Relaxed point defects in Sr2WO5 (P21/c)

Each is one defect in a periodic cell, named by the atoms that it adds and removes. Nearby atoms may have rearranged, and its site needn't be the most stable one. Unless it was free, the lattice is the bulk crystal's, which may come from another functional.

N in place of one O atom (NO39Sr16W8, charge +1), loosely relaxed in r2SCAN:
64
Lattice="2.1163 7.5219 -7.1992 -2.1163 7.5219 7.1992 7.9787 0 7.357" pbc="T T T"
O 2.11 5.841 -3.685
Sr 2.718 8.431 -3.745
O 4.938 8.4 -3.033
Sr 5.946 6.38 -2.191
N 3.097 10.995 -1.88
O 1.539 7.796 -1.569
O 8.203 7.24 -1.109
O 3.398 10.649 -0.581
Sr 1.031 10.319 -0.419
W 1.988 6.937 -0.066
O 0.893 12.919 -0.103
Sr 1.558 2.837 -0.042
O 3.733 6.629 0.087
O 1.067 5.425 0.156
W 8.004 8.266 0.352
O 6.307 8.824 0.438
O 3.761 2.777 0.632
O 1.64 8.154 1.201
O 1.674 0.361 1.278
Sr 4.943 12.327 1.477
Sr 4.819 4.752 1.593
O 8.424 7.169 1.692
O 0.519 10.859 2.001
Sr 4.221 8.385 2.265
O 0.577 3.221 2.404
O 7.4 4.261 2.534
O 5.307 6.578 3.225
O 5.289 10.352 3.434
W 0.952 11.863 3.413
O 2.696 12.241 3.385
O 2.792 4.795 3.546
Sr 0.54 8.383 3.454
W 1.055 4.366 3.744
O 0.025 5.859 3.747
O 5.382 2.705 3.779
O 7.978 9.172 3.812
W 7.011 10.666 3.79
W 7.118 3.125 3.879
Sr 7.523 6.598 3.987
O 2.766 8.45 4.165
O 0.649 10.829 4.848
Sr 3.813 6.491 5.192
O 7.52 4.073 5.336
O 7.27 11.556 5.327
Sr 3.517 2.759 5.508
O -0.573 7.92 5.695
Sr 3.047 10.213 5.875
O 6.324 7.103 6.147
O 4.311 4.688 6.8
O 4.113 12.216 6.767
O 1.569 6.421 7.115
W -0.166 6.839 7.056
O 4.095 8.332 7.435
O 6.656 9.706 7.449
O 6.976 2.149 7.469
W 5.862 8.114 7.544
Sr 6.505 4.72 7.583
Sr 6.271 12.329 7.553
O 6.385 7.153 8.95
Sr 2.096 8.454 9.354
O 5.425 4.281 9.737
O 3.254 6.47 10.297
O 5.974 9.168 10.927
Sr 5.41 6.605 11.224

N in place of one O atom (NO39Sr16W8, charge +3), loosely relaxed in r2SCAN:
64
Lattice="2.1163 7.5219 -7.1992 -2.1163 7.5219 7.1992 7.9787 0 7.357" pbc="T T T"
Sr 2.226 8.353 -4.067
O 2.028 5.802 -3.651
Sr 5.969 6.473 -1.902
O 1.662 7.911 -1.642
Sr 1.163 2.967 -0.43
Sr 1.648 10.381 -0.339
O 3.766 6.404 -0.23
W 2.047 6.893 -0.224
O 0.972 5.477 -0.098
O 6.279 8.315 0.034
O 1.107 12.83 0.219
W 8.04 8.144 0.279
O 3.826 10.403 0.494
O 1.17 0.653 0.712
O 1.804 7.977 1.176
O 3.063 3.242 1.346
Sr 5.007 4.969 1.559
Sr 4.767 12.363 1.656
O 8.404 7.299 1.814
O 0.306 3.279 1.998
O 0.649 10.833 2.147
Sr 4.192 8.622 2.194
O 7.304 4.114 2.583
W 2.116 3.379 2.924
N 0.324 4.211 3.241
O 5.275 6.654 3.169
Sr 0.578 8.479 3.317
W 0.98 11.893 3.536
O 2.496 1.703 3.604
O 2.704 12.361 3.625
O 3.1 4.531 3.846
O 7.884 9.176 3.824
O 5.24 10.39 3.892
O 5.365 2.482 3.976
W 7.035 3.098 4.031
W 7.002 10.714 3.966
Sr 7.39 6.606 4.089
O 2.739 8.532 4.164
O 0.443 3.298 4.267
O 0.72 10.846 4.976
Sr 3.786 6.556 5.14
O -0.351 7.134 5.247
O 7.319 4.216 5.401
O 7.471 11.662 5.399
Sr 3.356 10.359 5.555
Sr 3.378 2.916 6.006
O 6.175 7.197 6.22
O 6.456 14.519 6.225
O 4.29 12.239 6.802
O 4.173 4.899 6.946
W -0.194 6.825 6.997
O 6.679 2.226 7.29
O 7.039 9.689 7.429
O 1.527 6.777 7.492
W 5.964 8.297 7.606
O 4.246 8.843 7.613
Sr 6.359 4.858 7.711
Sr 6.493 12.2 7.686
O 6.429 7.326 9.043
Sr 2.344 8.462 9.288
O 5.184 4.303 9.805
O 3.125 6.674 10.519
Sr 5.377 6.587 11.224
O 6.084 9.273 11.359

N in place of one O atom (NO39Sr16W8, charge +2, atomic moments summing to 0.8 μB), loosely relaxed in r2SCAN:
64
Lattice="2.1163 7.5219 -7.1992 -2.1163 7.5219 7.1992 7.9787 0 7.357" pbc="T T T"
Sr 2.608 8.365 -3.846
O 2.086 5.811 -3.698
O 4.855 8.481 -3.011
Sr 5.894 6.443 -2.123
N 3.094 10.893 -1.892
O 1.533 7.782 -1.593
O 8.218 7.23 -1.07
O 3.394 10.609 -0.622
Sr 0.987 10.257 -0.425
Sr 1.573 2.825 -0.119
W 2.001 6.92 -0.095
O 0.908 12.893 -0.116
O 3.754 6.634 0.038
O 1.093 5.403 0.142
W 8.018 8.274 0.376
O 6.311 8.814 0.433
O 3.775 2.8 0.605
O 1.648 8.132 1.177
O 1.718 0.342 1.257
Sr 4.814 4.775 1.586
Sr 4.953 12.394 1.552
O 8.453 7.201 1.732
O 0.569 10.852 1.984
Sr 4.223 8.391 2.271
O 0.593 3.213 2.375
O 7.362 4.268 2.523
O 5.285 6.572 3.23
Sr 0.549 8.388 3.435
O 5.291 10.362 3.443
W 0.967 11.859 3.404
O 2.701 12.287 3.409
O 2.82 4.739 3.543
W 1.089 4.315 3.718
O 5.378 2.683 3.793
O 0.097 5.808 3.778
O 7.996 9.192 3.797
W 7.012 10.678 3.8
W 7.111 3.13 3.873
Sr 7.489 6.59 4.009
O 2.767 8.456 4.162
O 0.668 10.807 4.826
Sr 3.8 6.51 5.205
O 7.506 4.079 5.331
O 7.265 11.533 5.355
Sr 3.597 2.807 5.562
O -0.58 7.883 5.666
Sr 3.071 10.218 5.845
O 6.299 7.111 6.171
O 4.121 12.257 6.739
O 4.3 4.703 6.837
W -0.152 6.812 7.03
O 1.577 6.371 7.055
O 6.982 2.163 7.477
O 4.072 8.324 7.467
O 6.626 9.709 7.484
Sr 6.516 4.735 7.603
W 5.84 8.112 7.577
Sr 6.296 12.346 7.573
O 6.379 7.143 8.974
Sr 2.086 8.506 9.335
O 5.413 4.331 9.771
O 3.206 6.55 10.356
O 5.987 9.188 10.919
Sr 5.387 6.636 11.246

N in place of one O atom (NO79Sr32W16, charge -1), relaxed in r2SCAN:
128
Lattice="7.9787 -7.5219 7.357 7.9787 7.5219 7.357 -4.2325 0 14.3985" pbc="T T T"
Sr 0.51 1.063 3.441
O 2.679 -2.749 3.513
O 2.727 0.902 4.194
Sr 3.821 -1.038 5.12
O -0.564 0.343 5.664
Sr 3.045 2.776 5.763
O 6.293 -0.457 6.071
O 4.244 -2.833 6.77
O 1.613 -1.026 7.123
W -0.123 -0.633 7.087
O 6.94 -5.418 7.307
O 6.952 2.126 7.333
W 5.967 0.639 7.448
O 4.233 1.018 7.404
Sr 6.406 4.678 7.525
Sr 6.442 -2.852 7.572
O 1.651 2.838 7.834
O -0.424 0.454 8.475
Sr 2.776 -2.713 8.718
O 6.389 -0.348 8.871
O 8.442 -4.147 9.381
Sr 2.053 1.049 9.433
O 8.471 3.395 9.426
O 5.212 -3.317 9.694
O 5.232 4.212 9.689
O 3.18 -0.933 10.359
Sr -1.603 0.926 10.629
O 0.558 -2.739 10.716
W 8.917 -3.099 10.805
O 10.707 -2.74 10.841
Sr 8.487 0.884 10.798
W 8.917 4.393 10.84
O 5.848 -5.903 10.972
O 7.916 -1.578 10.972
O 5.903 1.645 10.96
O 7.943 5.878 10.951
W 4.906 -4.395 11.088
Sr 5.397 -0.937 11.136
O 3.189 2.743 11.061
W 4.926 3.131 11.08
O 0.583 0.933 11.403
O 10.685 0.951 11.557
N 8.619 -4.172 12.176
O 8.608 3.317 12.238
Sr 1.72 -1.037 12.309
Sr 11.767 -1.075 12.434
O 5.315 -3.399 12.509
O 5.367 4.126 12.496
O -2.678 0.366 12.872
O 7.413 0.406 13.057
Sr 0.98 2.717 13.053
Sr 11.087 2.72 13.202
O 4.18 -0.45 13.284
O 14.256 -0.469 13.426
O 2.11 -2.822 13.959
O 12.209 -2.809 14.117
Sr 7.461 -4.644 14.344
O -0.5 -1.017 14.319
W -2.237 -0.627 14.289
Sr 7.432 2.852 14.391
O 9.589 -0.993 14.508
W 7.851 -0.612 14.454
O 4.852 -5.407 14.561
O 6.858 -2.087 14.593
O 2.138 1.015 14.645
O 4.845 2.125 14.556
O 6.872 5.404 14.574
Sr 4.303 -2.845 14.739
W 3.874 0.632 14.675
Sr 4.285 4.682 14.73
W 13.944 0.62 14.809
O 12.208 1.013 14.797
O -0.47 2.806 14.995
O 9.618 2.833 15.167
O -2.545 0.447 15.68
O 7.548 0.474 15.844
Sr 0.644 -2.717 15.917
Sr 10.748 -2.714 16.062
O 4.313 -0.363 16.091
O 14.393 -0.363 16.23
O 6.361 -4.119 16.63
O 6.354 3.402 16.633
Sr -0.074 1.033 16.65
Sr 10.03 1.038 16.799
O 3.117 -3.311 16.888
O 3.112 4.214 16.883
O 1.066 -0.945 17.549
O 11.152 -0.935 17.729
W 6.8 -3.128 18.045
Sr 6.376 0.918 17.992
W 6.801 4.396 18.047
O 8.537 -2.74 18.079
O 3.802 1.642 18.146
O 3.792 -5.878 18.154
O 1.077 -4.774 18.249
O 5.823 -1.638 18.166
O 1.089 2.731 18.25
O 5.825 5.884 18.169
W 2.814 -4.391 18.282
Sr 3.242 -0.92 18.331
W 2.821 3.127 18.273
O 11.143 2.751 18.406
Sr 13.357 -0.913 18.483
O 8.562 0.933 18.766
O 6.492 -4.212 19.435
O 6.499 3.311 19.436
O 3.253 -3.393 19.693
Sr 9.687 -1.047 19.679
O 3.264 4.126 19.685
O 5.304 0.38 20.222
Sr 8.972 2.719 20.404
O 12.156 -0.456 20.645
O 10.075 -2.824 21.326
Sr 5.302 -4.672 21.623
W 5.747 -0.616 21.636
Sr 5.306 2.848 21.593
O 4.771 -2.101 21.738
O 7.484 -1.006 21.669
O 4.765 5.404 21.762
W 11.854 0.63 22.035
O 10.119 1.025 22.003
O 7.501 2.828 22.353
O 5.441 0.469 23.026
Sr 8.578 -2.726 23.304
O 12.297 -0.365 23.45
Sr 7.908 1.051 24.007
O 9.048 -0.915 24.897
Sr 11.216 -0.914 25.686
